Relaxed structures: amorphous Ge19S46Te35

A learned potential made each cell by melting and quenching, and DFT then relaxed it at 0 K.

A cell of the glass, with its volume free (Ge19S46Te35), relaxed in r2SCAN+rVV10:
100
Lattice="14.5429 0 0 0 14.5429 0 0 0 14.5429" pbc="T T T"
S 7.054 10.523 0.212
S 12.901 14.494 0.365
Te 11.407 5.71 0.577
S 8.624 7.329 0.678
Te 6.012 4.305 0.88
Ge 8.906 9.54 0.988
S 9.322 13.527 1.01
Ge 1.891 10.418 1.343
S 2.847 12.451 1.438
Te 12.351 8.212 1.493
Te 0.483 3.829 1.788
Te 2.014 6.119 1.789
Ge 11.194 14.487 1.823
S 14.533 10.967 2.418
S 7.896 4.359 2.487
S 10.585 1.987 2.556
S 3.213 9.082 2.56
Te 4.6 0.784 2.699
Ge 8.065 6.543 2.702
Te 4.222 3.518 2.831
S 6.986 0.553 2.986
S 6.217 7.772 3.11
S 9.17 10.164 3.113
Ge 1.39 12.572 3.138
S 0.531 0.061 3.376
S 5.725 11.613 3.461
S 11.732 13.071 3.487
Ge 10.681 8.656 3.739
S 9.754 6.672 4.143
Ge 3.904 10.461 4.178
Te 13.122 5.704 4.626
Ge 13.288 14.15 4.685
Ge 10.559 1.758 4.763
Te 1.26 6.419 4.814
S 2.38 11.871 5.029
Ge 7.189 0.551 5.191
S 6.819 11.817 5.171
Ge 5.992 7.792 5.312
S 11.852 9.319 5.411
S 12.652 1.563 5.538
Te 2.325 3.599 5.536
S 9.832 3.705 5.53
S 9.355 0.075 5.664
S 5.427 5.678 5.749
S 4.306 9.145 5.945
S 6.451 2.426 6.134
S 6.076 13.433 6.209
Te 2.951 0.897 6.373
S 7.868 8.35 6.367
S 13.986 12.849 6.363
Te 12.021 6.978 6.802
Ge 8.372 3.019 7.122
Te 0.407 3.75 7.661
Ge 5.876 5.495 7.917
Te 0.079 9.336 7.918
Te 1.58 7.081 8.23
S 9.711 11.951 8.284
S 7.951 4.819 8.402
Ge 7.028 8.745 8.378
Te 13.042 13.818 8.397
Te 9.422 1.096 8.543
Te 2.775 12.547 8.542
Te 1.406 1.216 8.577
Te 12.048 4.445 8.581
S 4.138 4.298 8.658
S 6.361 10.828 8.82
S 5.45 7.359 9.067
Te 11.938 11.499 9.245
S 6.038 1.408 9.724
S 8.812 8.671 9.713
Ge 8.419 10.901 9.724
Te 1.077 10.83 10.025
Ge 4.887 3.202 10.428
S 9.499 2.355 10.616
S 11.821 7.871 10.56
Te 0.95 6.39 10.919
Te 4.065 13.43 10.895
Te 11.245 5.592 10.968
Ge 7.439 2.022 11.364
S 13.297 1.615 11.538
S 2.956 2.87 11.476
Te 13.893 8.358 11.766
S 8.464 11.515 11.835
S 6.412 3.983 11.868
Te 0.477 14.099 11.965
S 10.624 13.762 12.209
S 2.482 12.461 12.366
Te 7.185 9.491 12.57
S 7.149 0.48 13.005
Ge 11.95 0.844 13.028
Te 3.847 9.78 12.975
Te 3.816 1.634 13.405
Ge 9.237 0.187 13.663
Te 3.334 5.506 13.717
S 10.301 2.155 13.888
S 1.585 9.458 13.944
Te 13.577 4.481 14.072
Te 1.299 1.072 14.178
Te 5.005 7.598 14.256
Te 11.174 10.075 14.35

A cell of the glass, with its volume free (Ge19S46Te35), relaxed in r2SCAN+rVV10:
100
Lattice="14.5433 0 0 0 14.5433 0 0 0 14.5433" pbc="T T T"
Ge 0.757 7.003 0.163
S 2.621 8.299 0.25
Ge 13.046 9.681 0.259
S 9.369 8.193 0.432
Ge 6.63 4.389 0.516
S 4.697 5.509 0.474
Ge 9.696 10.387 0.556
Ge 8.513 1.685 0.92
S 10.15 3.226 0.954
S 1.197 5.061 1.15
Ge 1.875 10.204 1.103
S 3.52 11.71 1.275
S 13.583 7.819 1.367
S 11.655 10.885 1.527
S 14.264 1.51 1.814
S 8.09 11.411 1.752
Te 5.778 8.231 2.638
S 7.206 4.677 2.655
S 7.973 1.047 2.963
S 4.509 2.252 2.956
S 1.249 10.139 3.266
S 11.602 1.891 3.569
Ge 6.593 2.728 3.569
Ge 0.462 0.801 3.828
Te 1.644 7.835 3.867
S 2.369 14.179 3.903
Te 7.858 9.02 4.23
S 9.24 7.021 4.252
Te 9.941 13.18 4.33
Ge 3.969 0.977 4.713
Te 10.408 3.634 4.75
S 13.73 13.723 4.699
Te 4.164 7.725 4.89
S 0.277 2.701 5.003
Te 5.202 11.526 4.989
Ge 11.807 0.246 5.109
Te 12.579 7.484 5.387
Te 10.859 10.846 5.496
Te 5.954 14.077 5.636
S 6.766 2.839 5.76
S 9.086 6.172 6.148
S 3.496 2.329 6.445
Te 0.763 11.1 6.449
Te 12.852 5.161 6.501
Te 9.343 1.91 6.656
Te 6.841 5.462 6.73
Ge 1.331 2.134 6.887
S 11.672 1.124 7.147
Te 8.988 10.459 7.455
Te 2.066 7.201 7.607
Te 4.478 10.69 7.576
S 0.431 0.3 7.834
Te 2.542 12.659 7.841
S 6.389 7.674 8.021
Te 0.128 9.135 8.275
Te 12.624 11.819 8.306
S 0.974 3.468 8.66
S 4.806 4.544 8.988
Te 12.677 5.66 9.314
Te 11.468 8.094 9.364
Te 6.082 12.607 9.5
Te 3.822 0.797 9.593
Ge 5.202 6.639 9.55
S 9.307 0.663 9.661
Te 10.217 11.605 9.711
Ge 0.452 1.55 9.753
S 3.053 7.327 9.84
Te 9.208 3.097 9.862
Te 5.949 2.451 10.167
S 7.117 10.537 10.285
Te 14.078 12.207 10.683
Te 12.74 1.825 10.928
Te 9.214 7.566 10.868
Te 3.078 9.985 10.926
S 1.996 0.843 11.195
Te 7.542 14.456 11.195
Ge 5.544 9.45 11.526
S 5.96 7.247 11.587
S 9.822 2.613 12.205
Te 0.378 6.606 12.161
S 3.322 12.182 12.159
Te 12.556 13.877 12.171
S 0.472 4.188 12.307
S 12.183 9.24 12.776
Ge 10.568 7.697 13.122
S 3.853 5.236 13.163
S 9.276 11.435 13.16
S 11.556 5.693 13.431
Ge 9.789 4.341 13.605
S 7.912 5.53 13.615
S 5.815 9.834 13.716
Ge 2.071 4.053 13.871
Ge 4.612 11.691 13.874
S 5.992 13.498 14.039
S 6.639 2.277 14.375
S 0.228 11.04 14.353
Te 0.967 0.616 14.534
S 2.873 2.08 14.503
Ge 8.044 12.754 14.501
S 9.473 14.474 14.514

A cell of the glass, with its volume free (Ge19S46Te35), relaxed in r2SCAN+rVV10:
100
Lattice="14.4101 0 0 0 14.4101 0 0 0 14.4101" pbc="T T T"
S 10.506 11.741 0.098
Ge 10.558 13.976 0.233
Te 6.662 3.816 0.307
S 2.63 7.496 0.449
S 3.864 11.303 0.391
S 0.455 12.782 0.489
S 10.941 3.405 0.572
S 13.617 8.708 0.977
S 3.429 0.396 1.212
S 2.514 3.85 1.2
Ge 3.785 5.713 1.17
Ge 0.611 6.986 1.217
S 7.319 9.767 1.159
Ge 10.294 5.458 1.296
S 14.227 1.828 1.566
S 8.156 5.664 1.688
Ge 12.073 2.197 2.065
S 10.989 0.256 2.328
S 11.591 6.246 2.938
S 8.665 12.605 3.02
S 6.779 1.277 3.095
Ge 8.122 10.448 3.128
S 4.935 12.477 3.239
S 4.447 5.938 3.299
S 0.737 6.34 3.343
S 9.976 9.226 3.27
S 12.498 11.503 3.289
S 3.285 9.228 3.367
Te 1.162 10.319 3.46
Ge 6.814 13.617 3.762
Ge 2.709 7.16 4.033
S 12.613 2.87 4.129
Te 3.081 1.58 4.2
S 9.327 3.605 4.394
Ge 11.282 4.651 4.425
Te 13.466 13.384 4.531
Te 7.692 5.366 4.589
S 6.762 9.679 4.742
Ge 11.273 10.3 4.741
Te 5.596 2.286 5.162
Ge 5.466 11.459 5.162
S 2.024 3.386 5.379
Te 1.862 12.274 5.368
S 12.719 8.801 5.596
S 6.756 13.131 5.961
S 2.473 7.053 6.237
S 10.168 11.456 6.247
S 12.037 5.394 6.396
S 3.79 10.947 6.488
S 9.226 8.044 6.631
Te 4.869 6.559 6.67
Ge 11.333 7.522 6.803
Te 11.899 13.219 6.97
Te 14.171 0.826 7.085
Te 3.776 3.743 7.068
Te 8.091 5.896 7.34
Te 10.51 3.042 7.774
S 6.566 3.578 7.979
Te 1.66 13.629 8.316
Te 5.791 8.98 8.406
Te 5.118 0.05 8.537
S 9.183 1.163 8.501
S 3.135 1.416 8.632
Te 14.077 11.307 8.621
Te 0.339 3.725 8.656
S 12.049 7.612 8.944
Ge 7.552 2.369 9.513
Te 6.439 11.405 9.706
Te 1.662 9.562 9.793
Te 13.019 1.845 10.008
Te 10.947 13.641 10.016
Ge 10.424 4.248 10.149
Te 10.112 6.86 10.139
Te 0.409 5.912 10.219
Te 4.669 5.153 10.349
S 6.257 0.819 10.499
Te 9 10.805 10.466
Te 5.9 7.532 10.818
Te 13.2 12.411 11.048
S 8.454 3.68 11.099
S 12.041 3.467 11.515
Te 2.854 13.334 11.813
S 12.818 8.503 11.928
Te 2.462 5.346 11.955
Te 0.79 9.524 12.39
Te 1.368 1.601 12.478
S 8.529 9.607 12.497
Te 3.665 10.578 12.455
S 5.086 2.516 13.136
S 12.218 0.268 13.25
Te 8.63 0.668 13.328
Ge 12.69 7.365 13.79
Te 6.74 13.177 13.935
S 10.53 6.864 13.977
Ge 8.35 11.162 14.131
S 13.997 5.567 14.233
S 5.464 5.842 14.163
Ge 14.202 0.407 14.27
Ge 3.256 2.207 14.26
Ge 2.638 13.117 14.381

A cell of the glass, with its volume free (Ge19S46Te35), relaxed in r2SCAN+rVV10:
100
Lattice="14.5309 0 0 0 14.5309 0 0 0 14.5309" pbc="T T T"
Te 14.384 6.529 0.612
S 0.584 10.228 0.612
S 10.407 14.127 0.562
Ge 4.756 0.06 0.786
S 4.049 2.156 1.24
Te 8.254 10.697 1.248
Te 0.34 3.972 1.485
Ge 11.721 1.106 1.603
Te 2.981 7.955 1.69
S 11.852 11.202 1.689
S 7.568 2.535 1.889
Te 1.222 12.161 1.865
Te 11.144 8.936 2.118
Te 6.493 9.018 2.269
S 10.854 2.96 2.437
S 9.005 6.115 2.443
Te 4.01 10.454 2.37
S 5.208 13.425 2.657
Ge 5.521 2.74 2.781
S 13.116 0.087 3.033
Te 13.351 7.573 2.996
Ge 7.843 4.372 3.146
S 1.94 0.442 3.172
S 5.66 4.907 3.329
Te 1.96 4.451 3.652
S 9.309 0.031 3.794
Ge 3.954 0.075 4.082
S 0.309 11.829 4.182
Ge 9.988 2.1 4.327
Te 8.424 7.32 4.508
S 5.13 1.805 4.776
S 9.165 11.231 4.935
Ge 1.269 13.702 4.914
S 8.596 3.633 5.147
Ge 12.655 0.318 5.221
Te 4.627 7.835 5.278
Te 0.063 4.304 5.642
Ge 9.624 13.292 5.655
S 11.55 2.12 5.905
S 3.29 13.443 5.857
Te 10.578 6.567 6.059
Te 2.907 9.831 6.129
S 14.387 6.603 6.224
S 11.624 8.747 6.199
S 11.785 13.097 6.244
S 0.095 0.496 6.259
Ge 9.862 10.021 6.724
Te 3.273 4.725 6.967
S 8.342 14.113 7.263
S 8.094 8.823 7.362
Te 6.466 12.499 7.395
Te 5.31 6.521 7.634
S 0.862 11.644 7.693
S 6.301 2.771 7.778
Te 1.513 6.907 8.092
Te 4.362 10.244 8.434
Te 4.878 1.078 8.539
S 12.054 4.917 8.516
S 10.033 11.251 8.607
S 8.451 5.369 8.664
Ge 7.844 10.686 8.7
Te 13.485 10.783 8.783
Te 2.535 2.627 8.972
S 9.829 2.095 9.148
Te 2.63 12.377 9.456
Ge 10.168 4.251 9.576
Te 13.592 3.456 9.66
Te 14.057 8.26 9.779
Te 6.639 4.308 9.88
S 6.875 9.786 10.47
S 10.192 8.061 10.592
Te 1.458 0.494 10.81
Te 3.186 6.716 10.88
S 7.745 14.187 10.855
Ge 9.43 1.122 11.113
S 4.686 12.776 11.204
S 11.379 0.036 11.362
Te 1.978 9.106 11.457
S 10.454 4.654 11.751
S 7.024 6.17 11.827
Ge 9.155 6.527 11.899
Te 13.844 4.956 12.024
Ge 3.626 14.477 12.097
S 4.909 1.802 12.268
S 9.856 11.143 12.535
Ge 6.872 0.797 12.569
Te 1.979 4.891 12.621
Ge 10.597 9.058 12.552
S 8.527 2.286 12.794
Te 7.389 10.726 12.787
S 12.792 9.187 13.011
Te 4.333 10.206 13.057
S 13.567 12.807 13.271
Ge 11.941 14.339 13.486
S 9.639 7.509 13.852
Te 4.861 7.719 14.173
S 2.962 13.908 14.198
S 12.936 1.646 14.341
Ge 13.092 10.93 14.395
S 6.732 14.113 14.436

A cell of the glass, with its volume free (Ge19S46Te35), relaxed in r2SCAN+rVV10:
100
Lattice="14.5659 0 0 0 14.5659 0 0 0 14.5659" pbc="T T T"
Te 8.463 12.28 0.039
Te 5.813 11.863 0.217
S 13.464 2.895 0.435
Te 9.481 9.665 0.535
S 11.125 0.028 0.573
Te 2.058 13.027 0.575
S 14.289 12.356 0.872
S 4.653 1.106 0.959
Ge 6.701 1.961 1.058
S 10.074 3.494 1.181
Ge 4.886 5.274 1.28
Te 11.113 6.86 1.294
S 6.701 4.065 1.831
Ge 10.083 1.42 2.018
S 2.986 4.338 1.999
S 5.352 7.323 2.028
S 7.971 0.834 2.518
Ge 3.668 2.279 2.612
Te 11.06 11.901 2.839
S 2.296 13.816 2.813
S 1.697 1.223 2.894
Te 8.884 6.59 2.893
S 3.66 10.317 3.214
Te 0.171 6.552 3.448
Te 12.59 8.3 3.465
Te 3.569 7.997 3.727
Te 7.714 9.173 3.712
Te 12.625 13.718 4.121
Te 13.533 4.19 4.321
Te 11.077 1.438 4.395
S 4.949 2.437 4.448
Te 6.154 13.446 4.503
Te 9.738 10.467 4.921
Te 5.234 10.989 5.079
S 8.133 3.784 5.298
Te 9.958 5.433 5.277
Te 0.986 3.018 5.819
Te 4.363 0.585 5.872
Te 13.382 9.759 5.978
Te 1.268 8.083 6.183
Te 1.693 12.047 6.182
Te 3.423 6.11 6.845
S 12.2 7.718 6.758
S 7.121 3.968 7.055
S 6.969 7.474 7.198
S 10.818 12.706 7.25
S 12.155 1.762 7.36
S 8.587 0.691 7.53
Te 14.432 13.582 7.535
Te 4.891 8.688 7.865
Te 1.434 4.552 8.046
Ge 10.695 0.216 8.053
Te 10.962 3.806 8.139
S 9.694 9.227 8.174
Te 2 10.091 8.161
S 6.301 10.881 8.162
Ge 8.557 2.753 8.304
Te 1.625 0.883 8.575
S 12.666 7.414 8.716
Te 3.432 13.397 9.159
Ge 7.42 6.983 9.278
Ge 8.037 10.188 9.365
Ge 10.855 12.242 9.454
S 9.359 5.846 9.662
Ge 11.357 8.978 9.698
S 12.566 10.841 9.725
S 4.037 2.397 10.053
S 11.263 14.314 10.163
S 6.047 5.522 10.256
S 7.965 2.473 10.445
S 8.912 11.881 10.505
S 7.317 8.641 10.783
S 2.65 5.669 10.927
Ge 7.955 4.623 10.97
S 0.301 8.245 11.108
Te 4.381 0.259 11.314
S 13.687 4.687 11.538
Ge 3.185 3.628 11.722
S 10.758 8.355 11.746
Ge 0.709 6.222 11.936
S 0.584 11.596 12.031
Te 4.203 9.027 12.142
Te 5.188 11.624 12.109
S 10.966 2.403 12.338
S 13.758 0.177 12.595
S 1.71 2.421 12.874
S 5.097 3.877 12.912
S 11.539 12.029 12.896
Ge 0.44 9.538 12.962
S 8.527 5.058 13.075
Ge 11.386 9.828 13.334
Ge 13.644 12.631 13.329
Ge 0.093 3.868 13.41
S 7.68 1.538 13.642
Ge 9.32 3.068 13.698
S 4.893 5.758 13.674
Ge 12.304 1.373 13.819
S 0.899 5.839 14.132
Te 2.577 9.022 14.324
S 13.274 9.112 14.324

A cell of the glass, with its volume free (Ge19S46Te35), relaxed in r2SCAN+rVV10:
100
Lattice="14.4777 0 0 0 14.4777 0 0 0 14.4777" pbc="T T T"
Ge 2.674 0.344 0.033
Te 7.503 5.693 0.213
S 3.786 4.141 0.263
S 4.791 14.416 0.412
Ge 14.138 13.147 0.455
S 10.948 3.108 0.77
S 7.73 1.326 1.018
S 5.377 3.338 1.293
S 0.293 4.46 1.266
S 4.422 11.294 1.307
Ge 12.144 1.335 1.388
S 10.853 13.983 1.399
Te 2.685 7.83 1.561
Ge 2.244 3.482 1.739
S 11.278 7.381 1.937
S 2.111 1.252 2.017
Ge 9.037 0.287 2.443
S 13.923 12.628 2.597
S 11.121 10.918 2.679
S 8.045 9.155 2.946
Te 4.351 9.613 2.967
S 5.977 6.358 3.178
Ge 10.266 8.943 3.194
Ge 5.135 4.279 3.342
S 8.102 12.93 3.274
S 13.128 1.604 3.366
Te 1.669 12.847 3.629
S 2.936 4.283 3.736
Ge 12.119 6.747 3.942
S 14.336 7.073 3.867
S 9.477 1.755 4.056
Ge 9.958 12.065 4.21
S 11.384 4.672 4.285
Te 4.749 14.022 4.593
Ge 11.445 0.984 4.693
S 6.441 3.152 4.724
Te 1.637 10.32 4.702
S 5.714 7.034 5.127
Ge 7.674 9.577 5.131
S 11.04 8.255 5.181
S 11.43 13.33 5.328
S 5.845 10.665 5.607
S 3.459 1.148 5.829
S 0.272 3.976 5.752
Ge 0.382 6.196 5.863
S 7.562 7.414 5.926
S 9.375 10.798 5.966
Ge 12.531 3.956 6.065
Ge 5.198 2.403 6.442
S 2.293 7.141 6.494
Te 13.99 10.805 6.49
S 11.869 1.925 6.672
Te 6.491 13.314 6.765
S 13.159 6.932 7.167
Te 0.556 13.203 7.33
S 4.584 4.344 7.394
S 6.68 1.262 7.63
S 12.213 5.214 7.899
Te 5.071 8.809 8.061
Te 3.374 10.968 8.27
S 11.152 9.788 8.715
Te 8.014 4.49 8.818
Ge 2.061 6.926 8.771
Te 10.978 12.171 9.088
Ge 3.434 3.769 9.219
S 1.467 4.834 9.277
S 3.066 1.587 9.387
Te 8.61 7.127 9.366
Te 8.174 12.33 9.519
Te 4.914 12.876 9.49
Te 10.435 3.396 9.737
S 4.034 7.315 9.737
Te 0.125 8.365 9.763
Te 9.196 0.655 10.012
Te 0.888 12.904 10.043
Te 13.614 2.352 10.083
Te 10.993 6.561 10.76
Te 13.172 14.286 10.956
Te 11.249 9.307 11.091
S 4.511 4.054 11.168
Ge 3.985 1.883 11.43
S 5.95 0.857 11.692
Te 7.082 8.563 11.654
Te 1.627 9.325 11.92
S 4.008 12.311 11.864
Te 13.06 4.13 12.174
Te 10.085 0.114 12.585
S 2.179 1.586 12.725
Te 8.071 3.941 12.654
Ge 5.489 13.513 12.961
Te 0.632 5.4 13.532
Te 12.667 11.554 13.478
Te 8.816 7.9 13.621
S 7.292 12.417 13.6
Te 14.164 9.26 13.861
Te 4.38 7.721 13.952
Ge 9.287 2.136 14.055
Te 6.088 10.228 14.246
S 1.712 12.828 14.177
S 13.666 0.823 14.35
